Relaxed structures: amorphous B63Si20Ba17 oxide

A learned potential made each cell by melting and quenching, and DFT then relaxed it at 0 K.

A cell of the glass, with its volume free (B26Ba7O62Si8), relaxed in r2SCAN+rVV10:
103
Lattice="11.0493 0 0 0 11.0493 0 0 0 11.0493" pbc="T T T"
Si 10.407 8.341 0.067
O 10.069 9.893 0.363
O 3.104 0.356 0.636
O 2.499 4.63 0.567
B 3.799 5.127 0.588
B 2.201 3.209 0.724
Si 10.368 3.453 0.984
O 10.488 5.121 1.019
O 4.225 8.524 1.001
O 6.7 9.967 1.227
O 0.866 3.043 1.342
O 9.895 7.418 1.259
B 9.55 6.032 1.454
O 5.216 0.713 1.647
O 3.869 6.198 1.553
O 3.182 2.684 1.685
B 4.328 7.453 1.824
O 9.353 2.857 2.049
Si 3.644 1.165 2.119
O 8.434 5.79 2.093
B 6.057 10.819 2.095
Ba 6.843 3.808 2.29
O 2.552 0.271 3.002
O 4.922 7.685 3.039
Ba 7.877 8.016 3.11
Ba 1.756 4.917 3.172
O 0.458 10.296 3.393
B 1.833 10.284 3.448
O 6.41 10.666 3.431
O 4.408 1.774 3.628
O 6.298 5.917 3.86
B 5.156 6.526 3.852
O 10.799 8.058 4.015
Ba 9.81 1.593 4.116
O 2.398 9.189 4.102
B 10.615 9.433 4.081
O 7.659 3 4.638
O 4.015 6.108 4.576
B 3.898 2.277 4.732
O 9.577 10.006 4.711
O 10.836 5.792 4.805
O 2.777 3.156 4.922
Si 5.841 10.416 4.917
B 3.45 9.219 4.958
B 10.52 7.194 5.139
O 4.242 10.335 5.059
O 6.352 8.877 5.233
O 10.884 3.461 5.457
B 3.386 6.824 5.549
O 9.08 7.32 5.534
B 10.909 4.743 5.742
B 7.556 3.654 5.763
O 3.67 8.148 5.789
O 8.222 4.891 6.041
O 6.549 0.267 6.058
O 4.289 2.146 6.078
B 3.167 3.005 6.312
O 2.457 6.138 6.252
O 0.292 7.647 6.327
B 6.681 8.468 6.493
Si 8.22 6.392 6.553
O 6.778 7.132 6.733
O 6.915 3.211 6.936
O 0.193 5.166 7.076
Si 1.127 6.5 7.11
B 7.086 10.814 7.226
O 0.903 0.316 7.255
Ba 9.927 9.627 7.329
O 7.045 9.408 7.44
O 2.73 3.438 7.458
O 7.801 0.542 8.04
B 7.526 3.735 8.04
O 8.95 6.578 8.001
Ba 0.307 2.735 8.207
B 1.623 10.791 8.2
O 1.338 9.447 8.546
O 8.696 3.3 8.568
O 1.54 6.883 8.619
O 6.813 4.716 8.746
O 2.554 0.398 9.033
Ba 4.674 2.89 9.096
B 8.78 6.955 9.294
O 9.658 0.293 9.518
B 8.166 0.507 9.52
Si 1.844 8.217 9.485
O 9.631 7.952 9.718
O 3.401 8.375 9.816
B 7.457 5.063 9.941
B 8.592 2.94 10.043
O 7.883 6.372 10.145
O 7.527 10.423 10.114
O 7.823 1.736 10.17
O 5.384 9.537 10.264
O 2.248 2.51 10.461
O 9.976 2.955 10.524
Si 2.136 0.876 10.551
B 10.421 10.942 10.572
O 0.597 0.449 10.737
O 7.862 4.063 10.748
B 4.318 8.826 10.725
O 0.95 8.176 10.833
B 6.529 10.012 10.873
O 4.863 4.659 11.015

A cell of the glass, with its volume free (B24Ba7O59Si8), relaxed in r2SCAN+rVV10:
98
Lattice="11.3376 0 0 0 11.3376 0 0 0 11.3376" pbc="T T T"
O 5.754 2.386 0.444
O 9.357 4.302 0.476
O 0.415 3.046 0.724
O 2.238 0.189 0.889
O 3.213 9.115 0.967
O 5.11 7.096 1.142
Si 3.596 7.547 1.182
Ba 4.429 4.435 1.278
O 9.824 0.859 1.352
B 6.087 1.748 1.54
Ba 7.776 7.095 1.502
O 5.455 0.486 1.839
O 10.189 8.755 1.785
Si 2.544 10.285 1.877
B 0.859 2.777 2.005
B 10.676 0.796 2.444
O 6.977 2.219 2.498
O 1.906 3.492 2.464
O 6.771 4.671 2.519
O 2.868 7.03 2.555
O 1.225 9.665 2.579
O 0.249 1.768 2.748
B 4.714 0.226 2.946
B 7.328 3.528 3.031
Si 10.969 9.487 2.959
O 3.62 10.757 2.991
O 3.963 2.655 3.3
O 10.511 11.062 3.286
O 7.322 9.35 3.415
B 2.751 3.439 3.672
O 3.275 4.824 3.932
Si 2.668 6.329 4
O 5.093 0.809 4.171
O 8.009 3.468 4.191
Ba 7.816 0.472 4.293
B 4.685 2.124 4.332
O 8.451 7.422 4.293
B 7.41 8.396 4.29
O 10.788 8.732 4.393
O 1.16 6.405 4.467
O 2.162 2.792 4.804
Ba 5.986 5.326 4.958
O 0.292 4.239 5.108
O 3.661 7.094 5.084
Si 9.824 7.681 5.15
O 6.447 8.023 5.248
O 5.041 2.834 5.431
B 1.03 3.13 5.437
B 0.42 5.65 5.447
O 10.394 6.228 5.488
B 5.761 8.858 6.07
O 9.102 1.251 6.245
O 6.194 10.153 6.21
B 3.57 7.793 6.274
O 0.455 2.309 6.412
Ba 9.366 3.77 6.399
O 9.365 8.45 6.554
O 3.988 10.94 6.553
B 5.336 11.19 6.551
O 1.796 0.325 6.75
B 3.11 0.646 6.782
B 5.01 2.26 6.789
O 0.985 5.712 6.82
O 4.698 8.38 6.77
B 0.643 1.025 6.882
O 5.873 1.055 6.852
O 2.431 7.922 6.995
O 3.604 1.869 7.107
O 7.148 4.679 7.071
B 9.581 0.552 7.249
O 10.943 0.369 7.5
Si 1.266 7.032 7.662
B 10.07 8.535 7.709
O 5.395 3.207 7.793
B 6.204 4.327 7.943
O 11.306 7.992 7.874
O 8.739 11.267 8.175
O 9.581 9.143 8.865
O 5.889 5.149 9.01
B 9.117 10.41 9.137
O 1.635 6.756 9.238
O 3.985 6.449 9.355
B 4.605 5.196 9.518
Ba 4.394 1.704 9.769
O 2.031 0.943 9.954
O 10.692 4.603 10.017
B 2.795 6.639 9.97
O 3.965 4.22 10.155
O 10.049 1.963 10.369
O 9.09 10.78 10.478
B 9.758 5.307 10.86
O 9.444 6.579 10.879
Ba 0.017 8.291 10.929
B 1.551 0.364 11.002
O 0.227 11.124 11.044
Si 10.119 0.519 11.127
Si 10.509 3.349 11.085
O 2.649 6.835 11.33

A cell of the glass, with its volume free (B26Ba7O62Si8), relaxed in r2SCAN+rVV10:
103
Lattice="10.9934 0 0 0 10.9934 0 0 0 10.9934" pbc="T T T"
O 7.058 4.755 0.141
O 3.916 5.037 0.206
B 9.372 8.108 0.199
B 2.078 2.03 0.267
B 4.138 3.59 0.334
Si 8.554 5.392 0.358
O 9.268 0.504 0.921
O 10.504 8.157 0.88
O 5.073 9.501 0.884
Ba 1.758 6.877 1.237
O 2.16 1.615 1.584
B 3.998 10.126 1.571
O 4.221 3.167 1.79
O 2.811 9.597 1.76
O 8.887 5.236 1.941
O 4.457 0.431 1.972
Si 3.607 1.771 2.327
Ba 0.224 10.432 2.264
Ba 7.318 0.645 2.668
O 8.737 9.629 2.93
O 7.331 3.278 3.051
Si 8.404 4.424 3.264
O 0.808 4.966 3.322
O 3.012 5.853 3.267
B 0.095 3.845 3.727
O 0.755 2.677 3.823
B 2.018 5.308 3.932
B 8.991 8.76 3.873
O 3.565 1.802 3.96
O 9.759 3.937 4.041
Ba 5.183 4.594 3.958
O 7.731 5.492 4.336
O 8.094 7.808 4.319
O 10.317 8.727 4.417
O 1.355 0.478 4.519
O 10.068 1.056 4.519
B 0.413 1.623 4.733
O 3.652 10.154 4.776
Si 2.904 0.605 4.901
B 8.361 6.615 4.957
B 4.908 9.962 5.324
O 5.729 0.06 5.352
O 8.074 0.172 5.351
O 2.094 5.132 5.353
O 1.044 7.541 5.474
B 10.981 8.413 5.55
B 9.312 0.663 5.584
O 5.316 8.756 5.825
O 0.565 2.141 6.111
O 9.057 6.472 6.075
O 3.534 7.208 6.149
B 6.916 0.347 6.203
Si 2.074 6.538 6.197
O 3.016 1.072 6.448
O 5.79 3.895 6.356
B 4.791 7.631 6.408
O 6.847 1.774 6.614
O 10.749 9.091 6.742
B 5.78 2.651 6.804
O 9.774 0.816 6.894
Ba 8.567 4.007 6.957
B 0.009 1.386 7.095
O 5.655 6.934 7.196
B 4.077 0.985 7.302
O 6.967 10.439 7.374
O 4.688 2.179 7.575
O 1.673 6.097 7.686
B 0.466 8.669 7.859
O 4.419 10.801 7.874
Ba 2.288 3.57 7.996
Ba 8.232 7.992 8.013
B 5.868 5.941 8.191
O 1.673 9.247 8.195
O 0.731 1.289 8.261
O 10.689 3.949 8.447
O 7.121 5.612 8.426
O 10.983 7.579 8.53
Si 5.887 10.562 8.561
B 1.076 6.644 8.935
O 4.762 5.526 8.979
B 2.401 8.671 9.225
O 8.456 0.675 9.43
O 5.903 9.137 9.359
B 0.507 0.811 9.522
O 6.132 0.794 9.592
B 7.347 1.439 9.632
B 10.638 4.685 9.551
O 2.122 7.405 9.629
O 0.656 5.627 9.847
O 10.771 10.686 9.771
O 7.48 2.78 9.854
O 3.406 9.323 9.86
B 4.507 5.868 10.289
B 6.587 3.603 10.548
O 9.642 4.568 10.503
Si 4.794 8.731 10.497
O 8.805 9.217 10.492
Si 9.293 10.785 10.51
O 1.043 1.487 10.568
O 2.951 2.895 10.69
O 5.321 3.172 10.66
O 4.765 7.149 10.743
O 8.578 6.965 10.931

A cell of the glass, with its volume free (B26Ba7O62Si8), relaxed in r2SCAN+rVV10:
103
Lattice="10.8553 0 0 0 10.8553 0 0 0 10.8553" pbc="T T T"
O 10.24 8.791 0.103
O 3.41 9.544 0.459
B 4.673 8.815 0.588
Ba 4.896 0.994 0.688
O 8.388 4.558 0.745
O 9.72 6.589 0.657
O 4.492 7.383 0.719
O 7.549 0.81 0.823
Si 10.8 10.179 0.843
Si 2.857 3.907 0.948
O 3.274 5.434 0.865
B 3.268 6.782 0.879
O 2.145 7.554 1.066
O 1.288 3.708 1.326
Ba 7.716 8.246 1.462
B 2.481 8.969 1.466
O 1.262 9.724 1.631
O 5.384 9.373 1.827
O 9.514 2.147 2.017
B 7.842 4.706 1.993
O 9.597 10.405 1.952
Si 8.556 0.841 2.063
O 3.76 3.108 2.094
O 6.968 5.77 2.224
B 0.835 4.377 2.447
O 10.382 4.322 2.751
O 3.089 8.853 2.782
B 9.492 3.231 3.006
O 8.09 3.816 3.002
O 1.734 5.145 3.171
Si 4.62 8.809 3.186
B 4.374 3.514 3.255
O 4.916 4.736 3.362
Ba 0.435 7.61 3.421
O 7.748 0.743 3.521
O 5.286 7.359 3.489
Si 5.981 5.915 3.553
O 7.821 9.257 3.985
O 8.759 7.065 4.155
O 2.794 0.996 4.306
O 4.592 2.602 4.264
O 9.765 2.664 4.338
B 7.494 10.522 4.331
O 4.948 9.792 4.414
B 1.7 4.883 4.651
O 1.571 3.424 4.789
O 1.59 9.875 4.821
B 1.701 0.35 4.898
B 3.666 1.802 4.949
O 6.802 5.707 4.914
B 8.564 8.319 4.929
O 0.453 5.533 5.128
O 2.361 7.634 5.065
Si 0.246 2.645 5.285
B 8.042 6.415 5.31
O 9.748 9.029 5.339
O 2.883 5.35 5.353
O 0.707 1.102 5.521
O 6.791 10.724 5.536
Ba 7.311 3.106 5.578
B 5.657 9.851 5.578
B 3.116 6.659 5.681
B 1.999 8.851 5.787
O 8.802 5.385 6.041
O 7.832 7.692 6.034
O 3.801 1.759 6.306
Si 10.362 5.091 6.34
B 10.446 9.137 6.547
O 10.507 3.45 6.614
O 4.076 7.079 6.565
O 0.832 8.54 6.636
O 5.404 9.182 6.701
O 3.046 9.303 6.656
B 4.116 8.442 7.054
B 3.901 2.746 7.261
O 5.121 3.453 7.384
O 0.025 5.866 7.64
O 9.999 9.772 7.647
Ba 7.664 9.42 8.041
O 7.673 1.776 8.083
O 2.871 2.958 8.088
B 5.183 4.456 8.375
B 6.526 1.501 8.546
O 4.115 8.463 8.568
O 6.47 4.88 8.714
O 6.1 7.206 8.819
Ba 1.646 9.656 8.863
O 5.463 1.06 9.04
O 4.085 4.83 9.032
B 2.948 3.904 9.183
Si 0.412 5.543 9.153
B 6.839 6.109 9.214
B 5.213 8.157 9.271
O 1.683 4.629 9.356
O 9.924 4.891 9.836
O 0.506 7.061 9.804
O 7.935 6.345 9.991
Ba 9.528 2.371 10.123
O 5.627 8.984 10.337
O 3.208 3.112 10.448
O 0.149 0.412 10.579
B 8.973 5.552 10.726
B 10.494 7.457 10.777

A cell of the glass, with its volume free (B24Ba6O58Si8), relaxed in r2SCAN+rVV10:
96
Lattice="10.8977 0 0 0 10.8977 0 0 0 10.8977" pbc="T T T"
O 8.743 5.403 0.058
O 6.462 8.495 0.077
B 2.189 1.238 0.168
O 0.914 1.66 0.323
B 5.922 9.727 0.314
Ba 5.367 2.006 0.619
O 10.604 8.847 0.594
B 6.41 7.191 0.738
O 2.707 8.773 0.712
O 2.842 0.487 1.135
O 7.048 3.788 1.13
B 8.831 6.266 1.162
O 5.024 9.948 1.393
O 7.752 7.044 1.493
Si 3.425 9.923 1.582
O 5.322 7.183 1.727
O 4.477 4.886 1.84
Ba 9.557 3.129 1.887
O 9.976 6.129 1.868
B 0.038 9.09 1.919
B 4.332 6.303 1.966
O 0.171 10.415 2.26
O 3.162 6.74 2.553
O 0.092 8.131 2.851
O 7.461 0.425 2.992
B 4.934 4.323 2.97
B 10.669 6.706 3.051
O 3.094 9.661 3.116
O 4.927 2.974 3.204
O 0.991 5.908 3.227
B 2.306 6.03 3.375
Ba 7.719 8.73 3.514
O 0.02 1.841 3.629
Si 0.201 0.277 3.715
B 6.68 0.732 3.989
O 5.316 5.141 4.031
O 9.792 6.652 4.217
B 2.747 10.174 4.321
O 2.953 5.355 4.434
B 5.359 2.629 4.519
O 1.604 10.867 4.519
O 6.553 1.99 4.604
O 9.945 10.364 4.574
O 5.777 10.642 4.558
B 4.271 5.659 4.756
O 3.618 10.067 5.377
O 4.525 2.873 5.546
B 10.103 6.225 5.512
B 4.754 10.818 5.484
Ba 1.423 3.183 5.608
O 4.556 6.501 5.761
O 0.049 5.269 5.887
O 7.108 7.423 5.907
B 9.757 9.945 5.854
O 8.645 9.161 6.042
O 4.874 0.73 6.568
O 9.411 6.881 6.555
B 8.358 7.816 6.632
Si 5.911 6.652 6.653
B 4.648 2.175 6.866
O 10.553 10.364 6.895
O 10.358 2.451 6.953
O 8.217 3.421 7.149
B 9.09 2.339 7.231
O 6.365 5.213 7.189
O 3.406 2.42 7.553
O 5.759 2.596 7.686
O 8.61 1.105 7.769
Si 6.796 3.797 7.833
O 5.331 7.727 7.774
O 8.018 7.984 8.071
Ba 6.512 10.263 8.08
Si 9.895 0.158 8.216
Ba 10.252 4.926 8.493
B 4.28 7.315 8.528
O 4.014 5.964 8.571
O 1.504 3.714 8.772
B 8.951 8.489 8.92
Si 2.862 2.965 8.978
O 9.109 9.853 9.025
O 0.09 0.775 9.21
O 3.543 8.216 9.239
O 7.087 3.988 9.409
O 9.748 7.649 9.637
O 3.889 3.988 9.844
B 3.713 5.343 9.761
O 2.971 1.66 10.017
O 1.083 7.442 10.087
B 10.842 1.776 10.182
O 9.868 2.657 10.274
O 6.206 10.789 10.443
Si 2.633 7.652 10.48
B 10.793 8.014 10.463
O 6.245 6.104 10.694
Si 7.204 4.799 10.804
O 3.2 6.139 10.778

A cell of the glass, with its volume free (B26Ba7O62Si8), relaxed in r2SCAN+rVV10:
103
Lattice="11.0757 0 0 0 11.0757 0 0 0 11.0757" pbc="T T T"
O 8.107 1.941 0.255
O 2.455 8.112 0.491
Si 9.196 0.806 0.61
O 2.96 1.217 0.824
O 10.922 3.616 0.823
Si 1.15 8.903 0.877
Si 10.825 5.228 0.96
Ba 3.736 6.023 1.127
B 8.533 9.276 1.106
O 6.105 4.903 1.285
O 9.299 5.631 1.43
O 10.357 1.434 1.521
O 8.689 10.596 1.48
O 11.022 8.175 1.681
O 1.51 10.282 1.749
O 7.908 8.344 1.846
O 4.17 10.178 1.76
Si 2.895 0.025 1.935
B 10.872 2.698 1.868
O 5.505 8.127 1.913
O 0.779 5.898 2.008
B 5.201 9.445 2.221
B 6.005 4.188 2.377
O 6.639 2.986 2.697
B 9.094 6.106 2.739
B 0.217 7.217 2.727
B 6.773 8.517 2.732
O 6.272 9.886 2.965
O 0.209 2.904 3.096
O 4.829 1.623 3.346
O 2.726 0.696 3.434
O 5 4.507 3.404
O 7.936 5.728 3.382
O 10.07 6.756 3.398
O 3.173 6.55 3.458
B 6.022 2.227 3.648
O 1.128 7.708 3.696
B 2.518 7.662 3.767
Ba 0.1 0.368 4.011
O 6.924 7.814 3.974
B 3.723 1.391 4.107
B 7.053 6.472 4.092
O 3.201 8.793 4.243
Ba 1.229 4.843 4.442
B 5.038 5.175 4.589
O 6.555 2.065 4.886
O 6.164 5.875 4.984
O 3.614 1.825 5.387
B 2.878 9.423 5.442
O 3.988 5.086 5.499
O 1.556 9.914 5.6
O 1.313 2.384 5.838
O 9.856 0.244 6.149
B 2.566 2.182 6.238
O 2.286 6.519 6.229
Si 7.169 1.812 6.321
O 9.082 5.135 6.424
B 3.548 6.073 6.373
B 8.75 10.646 6.387
O 7.507 0.247 6.505
O 8.468 2.84 6.481
Ba 6.059 8.644 6.511
O 8.619 9.269 6.532
O 3.724 9.519 6.459
O 11.039 6.476 6.594
B 8.281 4.146 6.916
B 1.274 9.728 6.979
B 10.221 5.529 7.074
B 1.228 7.019 7.165
O 4.356 6.579 7.386
O 1.164 8.406 7.391
O 6.225 2.282 7.577
O 2.926 2.39 7.589
B 8.858 8.626 7.775
O 7.34 4.382 7.902
O 1.292 10.701 7.885
Ba 11.013 1.646 7.962
O 10.578 4.737 8.182
O 8.167 7.587 8.186
B 6.703 3.245 8.426
O 4.164 4.543 8.546
O 1.557 6.403 8.489
O 9.818 9.343 8.502
B 4.49 5.902 8.615
Si 3.149 3.345 8.857
O 5.673 9.881 8.907
Ba 3.163 8.928 9.125
Si 0.725 5.228 9.168
O 1.685 3.922 9.365
B 5.509 10.953 9.636
O 4.885 6.539 9.699
O 6.786 3.082 9.773
Si 10.065 9.693 10.021
O 4.214 0.206 10.147
O 6.537 0.692 10.128
O 3.72 2.53 10.12
O 9.778 0.233 10.256
B 7.077 1.884 10.422
O 0.025 5.744 10.525
Ba 7.386 6.491 10.534
O 0.482 9.422 10.539
B 3.653 1.307 10.723
O 8.97 8.874 10.929
